Relaxed surfaces of Ge2As2Te5 (P-3m1)

Miller indices refer to the conventional cell with roughly a = 4.1 Å, c = 17.0 Å. A slab's termination, or an adsorbate's site, needn't be the most stable one. Unless it was free, the lattice is the bulk crystal's, which may come from another functional.

A (0001) slab (2 As, 2 Ge and 5 Te atoms), relaxed in RPBE:
9
Lattice="4.0512 0 0 -2.0256 3.5084 0 0 0 27.8978" pbc="T T F"
Te 2.026 1.169 6.77
As 0 0 8.36
Te 0 2.339 10.292
Ge 2.026 1.169 12.099
Te 0 0 13.949
Ge 0 2.339 15.799
Te 2.026 1.169 17.606
As 0 0 19.538
Te 0 2.339 21.128

A (0001) slab with C added as an adsorbate (6 As, 1 C, 6 Ge and 15 Te atoms), relaxed in RPBE with the first 18 atoms held:
28
Lattice="0 7.0169 0 -6.0768 3.5084 0 0 0 27.8978" pbc="T T F"
Te -2.026 1.169 5.52
Te -4.051 4.678 5.52
Te 0 4.678 5.52
As 0 0 7.11
As -2.026 3.508 7.11
As -4.051 7.017 7.11
Te -4.051 2.339 9.042
Te 0 2.339 9.042
Te -2.026 5.847 9.042
Ge -2.026 1.169 10.849
Ge -4.051 4.678 10.849
Ge 0 4.678 10.849
Te 0 0 12.699
Te -2.026 3.508 12.699
Te -4.051 7.017 12.699
Ge -4.051 2.339 14.549
Ge 0 2.339 14.549
Ge -2.026 5.847 14.549
Te -4.057 4.68 16.171
Te -2.043 8.188 16.305
Te -5.583 7.031 18.625
As -2.903 7.059 18.703
As -0.175 5.662 20.049
Te -2.751 1.982 20.481
As -0.185 1.515 21.111
C -0.271 5.189 21.846
Te -6.029 6.949 22.951
Te -0.714 6.782 23.164

A (0001) slab with C added as an adsorbate (6 As, 1 C, 6 Ge and 15 Te atoms), relaxed in RPBE with the first 18 atoms held:
28
Lattice="0 7.0169 0 -6.0768 3.5084 0 0 0 27.8978" pbc="T T F"
Te -2.026 1.169 5.52
Te -4.051 4.678 5.52
Te 0 4.678 5.52
As 0 0 7.11
As -2.026 3.508 7.11
As -4.051 7.017 7.11
Te -4.051 2.339 9.042
Te 0 2.339 9.042
Te -2.026 5.847 9.042
Ge -2.026 1.169 10.849
Ge -4.051 4.678 10.849
Ge 0 4.678 10.849
Te 0 0 12.699
Te -2.026 3.508 12.699
Te -4.051 7.017 12.699
Ge -4.051 2.339 14.549
Ge 0 2.339 14.549
Ge -2.026 5.847 14.549
Te -0.007 4.682 16.121
Te -2.008 1.187 16.181
Te -4.058 4.654 16.182
As -3.5 6.697 18.531
C -2.666 6.212 19.97
As -1.713 2.819 21.351
As -5.331 3.558 21.351
Te -1.76 5.681 21.656
Te -3.676 2.402 23.03
Te -5.948 5.478 23.019

A (0001) slab with C added as an adsorbate (6 As, 1 C, 6 Ge and 15 Te atoms, net moment 0.9 μB), relaxed in RPBE with the first 18 atoms held:
28
Lattice="0 7.0169 0 -6.0768 3.5084 0 0 0 27.8978" pbc="T T F"
Te -2.026 1.169 5.52
Te -4.051 4.678 5.52
Te 0 4.678 5.52
As 0 0 7.11
As -2.026 3.508 7.11
As -4.051 7.017 7.11
Te -4.051 2.339 9.042
Te 0 2.339 9.042
Te -2.026 5.847 9.042
Ge -2.026 1.169 10.849
Ge -4.051 4.678 10.849
Ge 0 4.678 10.849
Te 0 0 12.699
Te -2.026 3.508 12.699
Te -4.051 7.017 12.699
Ge -4.051 2.339 14.549
Ge 0 2.339 14.549
Ge -2.026 5.847 14.549
Te -2.026 1.169 16.275
Te -4.054 4.678 16.391
Te -0.001 4.676 16.391
As -6.012 3.48 18.25
As -2.018 3.579 18.25
As -4.1 6.989 18.256
Te -3.845 2.223 19.981
Te -0.202 2.222 19.977
Te -2.023 6.084 19.981
C -2.022 1.171 20.559

A (0001) slab with C added as an adsorbate (6 As, 1 C, 6 Ge and 15 Te atoms), relaxed in RPBE with the first 18 atoms held:
28
Lattice="0 7.0169 0 -6.0768 3.5084 0 0 0 27.8978" pbc="T T F"
Te -2.026 1.169 5.52
Te -4.051 4.678 5.52
Te 0 4.678 5.52
As 0 0 7.11
As -2.026 3.508 7.11
As -4.051 7.017 7.11
Te -4.051 2.339 9.042
Te 0 2.339 9.042
Te -2.026 5.847 9.042
Ge -2.026 1.169 10.849
Ge -4.051 4.678 10.849
Ge 0 4.678 10.849
Te 0 0 12.699
Te -2.026 3.508 12.699
Te -4.051 7.017 12.699
Ge -4.051 2.339 14.549
Ge 0 2.339 14.549
Ge -2.026 5.847 14.549
Te -0.058 4.718 16.341
Te -4.059 4.685 16.371
Te -2.034 8.184 16.374
As -3.847 6.896 17.865
As -1.898 3.451 18.723
As -5.968 10.43 18.713
Te -2.095 5.884 19.861
Te -0.108 2.595 20.616
Te -4.331 9.331 20.618
C -4.784 7.444 21.217

A (0001) slab with C added as an adsorbate (6 As, 1 C, 6 Ge and 15 Te atoms), relaxed in RPBE with the first 18 atoms held:
28
Lattice="0 7.0169 0 -6.0768 3.5084 0 0 0 27.8978" pbc="T T F"
Te -2.026 1.169 5.52
Te -4.051 4.678 5.52
Te 0 4.678 5.52
As 0 0 7.11
As -2.026 3.508 7.11
As -4.051 7.017 7.11
Te -4.051 2.339 9.042
Te 0 2.339 9.042
Te -2.026 5.847 9.042
Ge -2.026 1.169 10.849
Ge -4.051 4.678 10.849
Ge 0 4.678 10.849
Te 0 0 12.699
Te -2.026 3.508 12.699
Te -4.051 7.017 12.699
Ge -4.051 2.339 14.549
Ge 0 2.339 14.549
Ge -2.026 5.847 14.549
Te -2.024 1.17 16.23
Te -4.052 4.678 16.155
Te -0.001 4.677 16.154
C -2.021 1.17 18.414
As -0.39 0.227 19.208
As -2.022 3.057 19.205
As -3.65 7.248 19.197
Te -4.015 2.32 20.86
Te -0.031 2.321 20.861
Te -2.026 5.887 20.862

A (0001) slab with H added as an adsorbate (6 As, 6 Ge, 1 H and 15 Te atoms), relaxed in RPBE with the first 18 atoms held:
28
Lattice="0 7.0169 0 -6.0768 3.5084 0 0 0 27.8978" pbc="T T F"
Te -2.026 1.169 5.52
Te -4.051 4.678 5.52
Te 0 4.678 5.52
As 0 0 7.11
As -2.026 3.508 7.11
As -4.051 7.017 7.11
Te -4.051 2.339 9.042
Te 0 2.339 9.042
Te -2.026 5.847 9.042
Ge -2.026 1.169 10.849
Ge -4.051 4.678 10.849
Ge 0 4.678 10.849
Te 0 0 12.699
Te -2.026 3.508 12.699
Te -4.051 7.017 12.699
Ge -4.051 2.339 14.549
Ge 0 2.339 14.549
Ge -2.026 5.847 14.549
Te -2.015 1.164 16.253
Te -4.065 4.67 16.251
Te 0.001 4.69 16.253
As -2.026 3.505 18.216
As -4.055 7.018 18.216
As -0.008 7.012 19.639
Te -0.006 2.826 20.016
Te -2.46 5.596 20.016
Te -3.632 9.107 20.016
H -0.002 7.016 21.178

A (0001) slab with H added as an adsorbate (6 As, 6 Ge, 1 H and 15 Te atoms), relaxed in RPBE with the first 18 atoms held:
28
Lattice="0 7.0169 0 -6.0768 3.5084 0 0 0 27.8978" pbc="T T F"
Te -2.026 1.169 5.52
Te -4.051 4.678 5.52
Te 0 4.678 5.52
As 0 0 7.11
As -2.026 3.508 7.11
As -4.051 7.017 7.11
Te -4.051 2.339 9.042
Te 0 2.339 9.042
Te -2.026 5.847 9.042
Ge -2.026 1.169 10.849
Ge -4.051 4.678 10.849
Ge 0 4.678 10.849
Te 0 0 12.699
Te -2.026 3.508 12.699
Te -4.051 7.017 12.699
Ge -4.051 2.339 14.549
Ge 0 2.339 14.549
Ge -2.026 5.847 14.549
Te -2.044 1.18 16.129
Te -4.097 4.731 16.36
Te -0.069 4.691 16.359
As -4.837 2.793 18.05
H -0.066 0.038 18.407
As -0.989 2.901 21.832
As -3.006 6.422 21.832
Te -2.768 1.598 23.286
Te -1.204 5.116 23.258
Te -5.033 5.501 23.257

A (0001) slab with H added as an adsorbate (6 As, 6 Ge, 1 H and 15 Te atoms, net moment 0.3 μB), relaxed in RPBE with the first 18 atoms held:
28
Lattice="0 7.0169 0 -6.0768 3.5084 0 0 0 27.8978" pbc="T T F"
Te -2.026 1.169 5.52
Te -4.051 4.678 5.52
Te 0 4.678 5.52
As 0 0 7.11
As -2.026 3.508 7.11
As -4.051 7.017 7.11
Te -4.051 2.339 9.042
Te 0 2.339 9.042
Te -2.026 5.847 9.042
Ge -2.026 1.169 10.849
Ge -4.051 4.678 10.849
Ge 0 4.678 10.849
Te 0 0 12.699
Te -2.026 3.508 12.699
Te -4.051 7.017 12.699
Ge -4.051 2.339 14.549
Ge 0 2.339 14.549
Ge -2.026 5.847 14.549
Te -4.043 4.673 16.353
Te -0.005 4.697 16.36
Te -2.044 8.181 16.36
As -2.107 3.557 18.31
As -0.021 6.978 18.291
As -4.027 7.056 18.292
Te -4.013 2.323 19.865
Te -1.994 5.824 19.864
Te -5.91 5.754 20.125
H -4.53 4.955 20.821

A (0001) slab (6 As, 6 Ge and 15 Te atoms), relaxed in RPBE with the first 18 atoms held:
27
Lattice="0 7.0169 0 -6.0768 3.5084 0 0 0 27.8978" pbc="T T F"
Te -2.026 1.169 5.52
Te -4.051 4.678 5.52
Te 0 4.678 5.52
As 0 0 7.11
As -2.026 3.508 7.11
As -4.051 7.017 7.11
Te -4.051 2.339 9.042
Te 0 2.339 9.042
Te -2.026 5.847 9.042
Ge -2.026 1.169 10.849
Ge -4.051 4.678 10.849
Ge 0 4.678 10.849
Te 0 0 12.699
Te -2.026 3.508 12.699
Te -4.051 7.017 12.699
Ge -4.051 2.339 14.549
Ge 0 2.339 14.549
Ge -2.026 5.847 14.549
Te -2.024 1.169 16.362
Te -4.051 4.678 16.363
Te -6.076 8.188 16.362
As -6.072 3.511 18.295
As -2.021 3.51 18.291
As -4.048 7.02 18.291
Te -4.047 2.341 19.881
Te -6.073 5.85 19.88
Te -2.023 5.849 19.878

A (0001) slab with O added as an adsorbate (6 As, 6 Ge, 1 O and 15 Te atoms), relaxed in RPBE with the first 18 atoms held:
28
Lattice="0 7.0169 0 -6.0768 3.5084 0 0 0 27.8978" pbc="T T F"
Te -2.026 1.169 5.52
Te -4.051 4.678 5.52
Te 0 4.678 5.52
As 0 0 7.11
As -2.026 3.508 7.11
As -4.051 7.017 7.11
Te -4.051 2.339 9.042
Te 0 2.339 9.042
Te -2.026 5.847 9.042
Ge -2.026 1.169 10.849
Ge -4.051 4.678 10.849
Ge 0 4.678 10.849
Te 0 0 12.699
Te -2.026 3.508 12.699
Te -4.051 7.017 12.699
Ge -4.051 2.339 14.549
Ge 0 2.339 14.549
Ge -2.026 5.847 14.549
Te -4.08 4.689 16.308
Te -0.005 4.652 16.304
Te -2.011 1.18 16.406
As -3.77 7.177 18.245
As -5.893 3.533 18.393
As -1.921 3.666 18.407
Te -3.924 2.365 19.941
Te -1.944 5.958 19.95
Te -0.208 2.223 20.183
O -1.599 1.398 21.182

A (0001) slab with O added as an adsorbate (6 As, 6 Ge, 1 O and 15 Te atoms), relaxed in RPBE with the first 18 atoms held:
28
Lattice="0 7.0169 0 -6.0768 3.5084 0 0 0 27.8978" pbc="T T F"
Te -2.026 1.169 5.52
Te -4.051 4.678 5.52
Te 0 4.678 5.52
As 0 0 7.11
As -2.026 3.508 7.11
As -4.051 7.017 7.11
Te -4.051 2.339 9.042
Te 0 2.339 9.042
Te -2.026 5.847 9.042
Ge -2.026 1.169 10.849
Ge -4.051 4.678 10.849
Ge 0 4.678 10.849
Te 0 0 12.699
Te -2.026 3.508 12.699
Te -4.051 7.017 12.699
Ge -4.051 2.339 14.549
Ge 0 2.339 14.549
Ge -2.026 5.847 14.549
Te -2.004 1.181 16.353
Te -4.072 4.689 16.363
Te 0 4.655 16.364
As -2.135 3.566 18.306
As -0.005 6.89 18.307
As -3.958 7.071 18.309
Te -0.002 2.339 19.834
Te -2.031 5.843 19.925
Te -4.056 9.354 19.925
O -6.043 5.886 21.682

A (0001) slab with O added as an adsorbate (6 As, 6 Ge, 1 O and 15 Te atoms), relaxed in RPBE with the first 18 atoms held:
28
Lattice="0 7.0169 0 -6.0768 3.5084 0 0 0 27.8978" pbc="T T F"
Te -2.026 1.169 5.52
Te -4.051 4.678 5.52
Te 0 4.678 5.52
As 0 0 7.11
As -2.026 3.508 7.11
As -4.051 7.017 7.11
Te -4.051 2.339 9.042
Te 0 2.339 9.042
Te -2.026 5.847 9.042
Ge -2.026 1.169 10.849
Ge -4.051 4.678 10.849
Ge 0 4.678 10.849
Te 0 0 12.699
Te -2.026 3.508 12.699
Te -4.051 7.017 12.699
Ge -4.051 2.339 14.549
Ge 0 2.339 14.549
Ge -2.026 5.847 14.549
Te -2.026 8.161 16.128
Te -4.03 4.661 16.224
Te -0.02 4.662 16.224
As -2.025 4.955 18.322
O -2.025 3.545 19.18
As -6.065 5.371 22.099
As -4.089 8.88 22.099
Te -2.038 7.92 23.472
Te -4.316 4.048 23.578
Te -5.838 7.556 23.578

A (0001) slab with CO added as an adsorbate (6 As, 1 C, 6 Ge, 1 O and 15 Te atoms), relaxed in RPBE with the first 18 atoms held:
29
Lattice="0 7.0169 0 -6.0768 3.5084 0 0 0 27.8978" pbc="T T F"
Te -2.026 1.169 5.52
Te -4.051 4.678 5.52
Te 0 4.678 5.52
As 0 0 7.11
As -2.026 3.508 7.11
As -4.051 7.017 7.11
Te -4.051 2.339 9.042
Te 0 2.339 9.042
Te -2.026 5.847 9.042
Ge -2.026 1.169 10.849
Ge -4.051 4.678 10.849
Ge 0 4.678 10.849
Te 0 0 12.699
Te -2.026 3.508 12.699
Te -4.051 7.017 12.699
Ge -4.051 2.339 14.549
Ge 0 2.339 14.549
Ge -2.026 5.847 14.549
Te -2.026 1.17 16.365
Te -4.049 4.678 16.365
Te 0 4.677 16.362
As -0.001 0.002 18.306
As -2.029 3.508 18.284
As -4.051 7.017 18.289
Te -4.05 2.339 19.882
Te 0 2.339 19.882
Te -2.027 5.847 19.882
C -6.009 5.855 24.553
O -5.6 6.852 24.924

A (0001) slab with N added as an adsorbate (6 As, 6 Ge, 1 N and 15 Te atoms), relaxed in RPBE with the first 18 atoms held:
28
Lattice="0 7.0169 0 -6.0768 3.5084 0 0 0 27.8978" pbc="T T F"
Te -2.026 1.169 5.52
Te -4.051 4.678 5.52
Te 0 4.678 5.52
As 0 0 7.11
As -2.026 3.508 7.11
As -4.051 7.017 7.11
Te -4.051 2.339 9.042
Te 0 2.339 9.042
Te -2.026 5.847 9.042
Ge -2.026 1.169 10.849
Ge -4.051 4.678 10.849
Ge 0 4.678 10.849
Te 0 0 12.699
Te -2.026 3.508 12.699
Te -4.051 7.017 12.699
Ge -4.051 2.339 14.549
Ge 0 2.339 14.549
Ge -2.026 5.847 14.549
Te -2.013 1.163 16.267
Te -4.07 4.66 16.287
Te -6.072 8.193 16.253
As -1.928 3.489 18.258
As -3.939 7.005 18.254
As -5.892 3.622 19.027
Te -2.205 5.717 19.926
Te -6.045 6.182 19.979
Te -3.4 1.977 20.234
N -4.91 3.26 20.49

A (0001) slab with N added as an adsorbate (6 As, 6 Ge, 1 N and 15 Te atoms), relaxed in RPBE with the first 18 atoms held:
28
Lattice="0 7.0169 0 -6.0768 3.5084 0 0 0 27.8978" pbc="T T F"
Te -2.026 1.169 5.52
Te -4.051 4.678 5.52
Te 0 4.678 5.52
As 0 0 7.11
As -2.026 3.508 7.11
As -4.051 7.017 7.11
Te -4.051 2.339 9.042
Te 0 2.339 9.042
Te -2.026 5.847 9.042
Ge -2.026 1.169 10.849
Ge -4.051 4.678 10.849
Ge 0 4.678 10.849
Te 0 0 12.699
Te -2.026 3.508 12.699
Te -4.051 7.017 12.699
Ge -4.051 2.339 14.549
Ge 0 2.339 14.549
Ge -2.026 5.847 14.549
Te -4.073 4.665 16.298
Te -0.022 4.665 16.298
Te -2.041 8.179 16.362
As -3.801 7.171 18.24
As -5.861 3.495 18.382
As -1.936 3.723 18.379
Te -0.217 2.22 20.024
Te -3.708 2.274 20.023
Te -1.918 6.181 20.018
N -1.859 1.282 20.834

A (0001) slab with N added as an adsorbate (6 As, 6 Ge, 1 N and 15 Te atoms), relaxed in RPBE with the first 18 atoms held:
28
Lattice="0 7.0169 0 -6.0768 3.5084 0 0 0 27.8978" pbc="T T F"
Te -2.026 1.169 5.52
Te -4.051 4.678 5.52
Te 0 4.678 5.52
As 0 0 7.11
As -2.026 3.508 7.11
As -4.051 7.017 7.11
Te -4.051 2.339 9.042
Te 0 2.339 9.042
Te -2.026 5.847 9.042
Ge -2.026 1.169 10.849
Ge -4.051 4.678 10.849
Ge 0 4.678 10.849
Te 0 0 12.699
Te -2.026 3.508 12.699
Te -4.051 7.017 12.699
Ge -4.051 2.339 14.549
Ge 0 2.339 14.549
Ge -2.026 5.847 14.549
Te -2.026 1.169 16.122
Te -4.051 4.678 16.122
Te 0 4.678 16.122
N -1.909 1.241 20.839
As -0.352 0.342 21.59
As -1.91 3.039 21.59
As -3.464 7.361 21.587
Te -3.954 2.421 23.247
Te -5.945 5.928 23.248
Te -1.91 5.898 23.247

A (0001) slab (2 As, 2 Ge and 5 Te atoms), relaxed in RPBE:
9
Lattice="4.1179 0 0 -2.059 3.5662 0 0 0 28.1513" pbc="T T F"
Te 2.059 1.189 6.987
As 0 0 8.547
Te 0 2.377 10.475
Ge 2.059 1.189 12.237
Te 0 0 14.076
Ge 0 2.377 15.914
Te 2.059 1.189 17.677
As 0 0 19.604
Te 0 2.377 21.164

A (0001) slab with C added as an adsorbate (6 As, 1 C, 6 Ge and 15 Te atoms), relaxed in RPBE with the first 21 atoms held:
28
Lattice="0 7.1325 0 -6.1769 3.5662 0 0 0 28.1513" pbc="T T F"
Te -2.059 1.189 5.737
Te -4.118 4.755 5.737
Te 0 4.755 5.737
As 0 0 7.297
As -2.059 3.566 7.297
As -4.118 7.132 7.297
Te -4.118 2.377 9.225
Te 0 2.377 9.225
Te -2.059 5.944 9.225
Ge -2.059 1.189 10.987
Ge -4.118 4.755 10.987
Ge 0 4.755 10.987
Te 0 0 12.826
Te -2.059 3.566 12.826
Te -4.118 7.132 12.826
Ge -4.118 2.377 14.664
Ge 0 2.377 14.664
Ge -2.059 5.944 14.664
Te -2.059 1.189 16.427
Te -4.118 4.755 16.427
Te 0 4.755 16.427
As -2.059 3.567 17.611
Te -2.763 7.42 21.431
As -0.344 0.679 22.324
As -4.338 8.018 23.457
C -0.642 1.561 23.905
Te -2.439 1.962 24.925
Te -5.032 5.771 24.917

A (0001) slab with C added as an adsorbate (6 As, 1 C, 6 Ge and 15 Te atoms), relaxed in RPBE with the first 21 atoms held:
28
Lattice="0 7.1325 0 -6.1769 3.5662 0 0 0 28.1513" pbc="T T F"
Te -2.059 1.189 5.737
Te -4.118 4.755 5.737
Te 0 4.755 5.737
As 0 0 7.297
As -2.059 3.566 7.297
As -4.118 7.132 7.297
Te -4.118 2.377 9.225
Te 0 2.377 9.225
Te -2.059 5.944 9.225
Ge -2.059 1.189 10.987
Ge -4.118 4.755 10.987
Ge 0 4.755 10.987
Te 0 0 12.826
Te -2.059 3.566 12.826
Te -4.118 7.132 12.826
Ge -4.118 2.377 14.664
Ge 0 2.377 14.664
Ge -2.059 5.944 14.664
Te -2.059 1.189 16.427
Te -4.118 4.755 16.427
Te 0 4.755 16.427
As -4.118 7.133 17.611
As -0.053 7.004 21.49
As -1.914 2.844 22.347
Te -1.448 5.412 22.992
C -5.356 4.022 23.069
Te -5.803 6.004 23.625
Te -3.904 3.029 24.268

A (0001) slab with C added as an adsorbate (6 As, 1 C, 6 Ge and 15 Te atoms, net moment 1.4 μB), relaxed in RPBE with the first 21 atoms held:
28
Lattice="0 7.1325 0 -6.1769 3.5662 0 0 0 28.1513" pbc="T T F"
Te -2.059 1.189 5.737
Te -4.118 4.755 5.737
Te 0 4.755 5.737
As 0 0 7.297
As -2.059 3.566 7.297
As -4.118 7.132 7.297
Te -4.118 2.377 9.225
Te 0 2.377 9.225
Te -2.059 5.944 9.225
Ge -2.059 1.189 10.987
Ge -4.118 4.755 10.987
Ge 0 4.755 10.987
Te 0 0 12.826
Te -2.059 3.566 12.826
Te -4.118 7.132 12.826
Ge -4.118 2.377 14.664
Ge 0 2.377 14.664
Ge -2.059 5.944 14.664
Te -2.059 1.189 16.427
Te -4.118 4.755 16.427
Te 0 4.755 16.427
As -6.149 3.648 18.318
As -2.042 3.572 18.293
As -4.027 7.109 18.318
Te -1.804 5.825 20.011
Te -6.15 6.22 20.009
Te -4.323 9.389 19.988
C -6.14 8.339 20.577

A (0001) slab with C added as an adsorbate (6 As, 1 C, 6 Ge and 15 Te atoms), relaxed in RPBE with the first 21 atoms held:
28
Lattice="0 7.1325 0 -6.1769 3.5662 0 0 0 28.1513" pbc="T T F"
Te -2.059 1.189 5.737
Te -4.118 4.755 5.737
Te 0 4.755 5.737
As 0 0 7.297
As -2.059 3.566 7.297
As -4.118 7.132 7.297
Te -4.118 2.377 9.225
Te 0 2.377 9.225
Te -2.059 5.944 9.225
Ge -2.059 1.189 10.987
Ge -4.118 4.755 10.987
Ge 0 4.755 10.987
Te 0 0 12.826
Te -2.059 3.566 12.826
Te -4.118 7.132 12.826
Ge -4.118 2.377 14.664
Ge 0 2.377 14.664
Ge -2.059 5.944 14.664
Te -2.059 1.189 16.427
Te -4.118 4.755 16.427
Te 0 4.755 16.427
C -2.044 1.21 18.593
As -0.402 0.266 19.365
As -2.044 3.106 19.356
As -3.682 7.399 19.369
Te -4.058 2.381 20.992
Te -0.029 2.381 20.991
Te -2.041 6.018 20.997

A (0001) slab with H added as an adsorbate (6 As, 6 Ge, 1 H and 15 Te atoms), relaxed in RPBE with the first 21 atoms held:
28
Lattice="0 7.1325 0 -6.1769 3.5662 0 0 0 28.1513" pbc="T T F"
Te -2.059 1.189 5.737
Te -4.118 4.755 5.737
Te 0 4.755 5.737
As 0 0 7.297
As -2.059 3.566 7.297
As -4.118 7.132 7.297
Te -4.118 2.377 9.225
Te 0 2.377 9.225
Te -2.059 5.944 9.225
Ge -2.059 1.189 10.987
Ge -4.118 4.755 10.987
Ge 0 4.755 10.987
Te 0 0 12.826
Te -2.059 3.566 12.826
Te -4.118 7.132 12.826
Ge -4.118 2.377 14.664
Ge 0 2.377 14.664
Ge -2.059 5.944 14.664
Te -2.059 1.189 16.427
Te -4.118 4.755 16.427
Te 0 4.755 16.427
As -2.056 3.565 18.346
As -4.118 7.136 18.346
As -0.002 7.132 19.732
Te -3.712 2.143 20.117
Te -0.001 2.846 20.117
Te -2.466 5.708 20.116
H -6.173 3.569 21.272

A (0001) slab with H added as an adsorbate (6 As, 6 Ge, 1 H and 15 Te atoms), relaxed in RPBE with the first 21 atoms held:
28
Lattice="0 7.1325 0 -6.1769 3.5662 0 0 0 28.1513" pbc="T T F"
Te -2.059 1.189 5.737
Te -4.118 4.755 5.737
Te 0 4.755 5.737
As 0 0 7.297
As -2.059 3.566 7.297
As -4.118 7.132 7.297
Te -4.118 2.377 9.225
Te 0 2.377 9.225
Te -2.059 5.944 9.225
Ge -2.059 1.189 10.987
Ge -4.118 4.755 10.987
Ge 0 4.755 10.987
Te 0 0 12.826
Te -2.059 3.566 12.826
Te -4.118 7.132 12.826
Ge -4.118 2.377 14.664
Ge 0 2.377 14.664
Ge -2.059 5.944 14.664
Te -2.059 1.189 16.427
Te -4.118 4.755 16.427
Te 0 4.755 16.427
As -1.275 6.396 18.116
H -6.134 3.591 18.415
As -3.112 2.962 21.973
As -5.168 6.523 21.973
Te -1.053 2.093 23.399
Te -3.392 5.174 23.406
Te -4.889 8.74 23.398

A (0001) slab (6 As, 6 Ge and 15 Te atoms), relaxed in RPBE with the first 21 atoms held:
27
Lattice="0 7.1325 0 -6.1769 3.5662 0 0 0 28.1513" pbc="T T F"
Te -2.059 1.189 5.737
Te -4.118 4.755 5.737
Te 0 4.755 5.737
As 0 0 7.297
As -2.059 3.566 7.297
As -4.118 7.132 7.297
Te -4.118 2.377 9.225
Te 0 2.377 9.225
Te -2.059 5.944 9.225
Ge -2.059 1.189 10.987
Ge -4.118 4.755 10.987
Ge 0 4.755 10.987
Te 0 0 12.826
Te -2.059 3.566 12.826
Te -4.118 7.132 12.826
Ge -4.118 2.377 14.664
Ge 0 2.377 14.664
Ge -2.059 5.944 14.664
Te -2.059 1.189 16.427
Te -4.118 4.755 16.427
Te 0 4.755 16.427
As 0 0 18.343
As -2.057 3.567 18.338
As -4.117 7.133 18.338
Te -4.117 2.378 19.902
Te 0.001 2.378 19.902
Te -2.06 5.943 19.903

A (0001) slab with O added as an adsorbate (6 As, 6 Ge, 1 O and 15 Te atoms), relaxed in RPBE with the first 21 atoms held:
28
Lattice="0 7.1325 0 -6.1769 3.5662 0 0 0 28.1513" pbc="T T F"
Te -2.059 1.189 5.737
Te -4.118 4.755 5.737
Te 0 4.755 5.737
As 0 0 7.297
As -2.059 3.566 7.297
As -4.118 7.132 7.297
Te -4.118 2.377 9.225
Te 0 2.377 9.225
Te -2.059 5.944 9.225
Ge -2.059 1.189 10.987
Ge -4.118 4.755 10.987
Ge 0 4.755 10.987
Te 0 0 12.826
Te -2.059 3.566 12.826
Te -4.118 7.132 12.826
Ge -4.118 2.377 14.664
Ge 0 2.377 14.664
Ge -2.059 5.944 14.664
Te -2.059 1.189 16.427
Te -4.118 4.755 16.427
Te 0 4.755 16.427
As -2.059 3.567 17.612
As -4.224 6.974 21.614
As -0.197 7.113 22
Te -2.193 5.408 22.461
Te -4.358 9.145 23.195
O -0.491 1.02 23.395
Te -5.849 6.605 23.639

A (0001) slab with O added as an adsorbate (6 As, 6 Ge, 1 O and 15 Te atoms), relaxed in RPBE with the first 21 atoms held:
28
Lattice="0 7.1325 0 -6.1769 3.5662 0 0 0 28.1513" pbc="T T F"
Te -2.059 1.189 5.737
Te -4.118 4.755 5.737
Te 0 4.755 5.737
As 0 0 7.297
As -2.059 3.566 7.297
As -4.118 7.132 7.297
Te -4.118 2.377 9.225
Te 0 2.377 9.225
Te -2.059 5.944 9.225
Ge -2.059 1.189 10.987
Ge -4.118 4.755 10.987
Ge 0 4.755 10.987
Te 0 0 12.826
Te -2.059 3.566 12.826
Te -4.118 7.132 12.826
Ge -4.118 2.377 14.664
Ge 0 2.377 14.664
Ge -2.059 5.944 14.664
Te -2.059 1.189 16.427
Te -4.118 4.755 16.427
Te 0 4.755 16.427
As -2.341 3.731 18.226
As -0.173 7.145 18.5
As -4.215 7.278 18.498
Te -4.189 2.468 19.98
Te -2.174 5.959 19.981
Te -5.912 5.79 20.266
O -4.479 4.967 21.204

A (0001) slab with O added as an adsorbate (6 As, 6 Ge, 1 O and 15 Te atoms), relaxed in RPBE with the first 21 atoms held:
28
Lattice="0 7.1325 0 -6.1769 3.5662 0 0 0 28.1513" pbc="T T F"
Te -2.059 1.189 5.737
Te -4.118 4.755 5.737
Te 0 4.755 5.737
As 0 0 7.297
As -2.059 3.566 7.297
As -4.118 7.132 7.297
Te -4.118 2.377 9.225
Te 0 2.377 9.225
Te -2.059 5.944 9.225
Ge -2.059 1.189 10.987
Ge -4.118 4.755 10.987
Ge 0 4.755 10.987
Te 0 0 12.826
Te -2.059 3.566 12.826
Te -4.118 7.132 12.826
Ge -4.118 2.377 14.664
Ge 0 2.377 14.664
Ge -2.059 5.944 14.664
Te -2.059 1.189 16.427
Te -4.118 4.755 16.427
Te 0 4.755 16.427
As -2.056 3.628 18.247
As -4.11 7.191 18.255
As -0.005 7.077 18.725
Te -2.164 5.834 19.935
Te -4.024 9.404 19.94
O -0.021 1.075 20.217
Te -6.171 6.651 20.175

A (0001) slab with CO added as an adsorbate (6 As, 1 C, 6 Ge, 1 O and 15 Te atoms), relaxed in RPBE with the first 21 atoms held:
29
Lattice="0 7.1325 0 -6.1769 3.5662 0 0 0 28.1513" pbc="T T F"
Te -2.059 1.189 5.737
Te -4.118 4.755 5.737
Te 0 4.755 5.737
As 0 0 7.297
As -2.059 3.566 7.297
As -4.118 7.132 7.297
Te -4.118 2.377 9.225
Te 0 2.377 9.225
Te -2.059 5.944 9.225
Ge -2.059 1.189 10.987
Ge -4.118 4.755 10.987
Ge 0 4.755 10.987
Te 0 0 12.826
Te -2.059 3.566 12.826
Te -4.118 7.132 12.826
Ge -4.118 2.377 14.664
Ge 0 2.377 14.664
Ge -2.059 5.944 14.664
Te -2.059 1.189 16.427
Te -4.118 4.755 16.427
Te 0 4.755 16.427
As -2.061 3.566 18.34
As -4.119 7.131 18.34
As -0.001 7.132 18.34
Te 0 2.376 19.901
Te -2.06 5.943 19.902
Te -4.119 9.51 19.902
C -6.085 6.003 24.606
O -5.209 5.532 25.162
